Relaxed crystal structures

FeZn3 (P63/mmc), relaxed in r2SCAN:
{"group": "P6_3/mmc", "cell": {"a": 5.294, "c": 4.345}, "sites": [["Zn", "6h", 0.8305, 0.661, 0.25], ["Fe", "2c", "1/3", "2/3", 0.25]]}

MnZn3 (P63/mmc), relaxed in r2SCAN:
{"group": "P6_3/mmc", "cell": {"a": 5.474, "c": 4.309}, "sites": [["Zn", "6h", 0.8331, 0.6662, 0.25], ["Mn", "2c", "1/3", "2/3", 0.25]]}

VPd3 (P63/mmc), relaxed in r2SCAN:
{"group": "P6_3/mmc", "cell": {"a": 5.474, "c": 4.478}, "sites": [["Pd", "6h", 0.8313, 0.6626, 0.25], ["V", "2c", "1/3", "2/3", 0.25]]}

VPt3 (P63/mmc), relaxed in r2SCAN:
{"group": "P6_3/mmc", "cell": {"a": 5.498, "c": 4.507}, "sites": [["Pt", "6h", 0.8309, 0.6618, 0.25], ["V", "2c", "1/3", "2/3", 0.25]]}
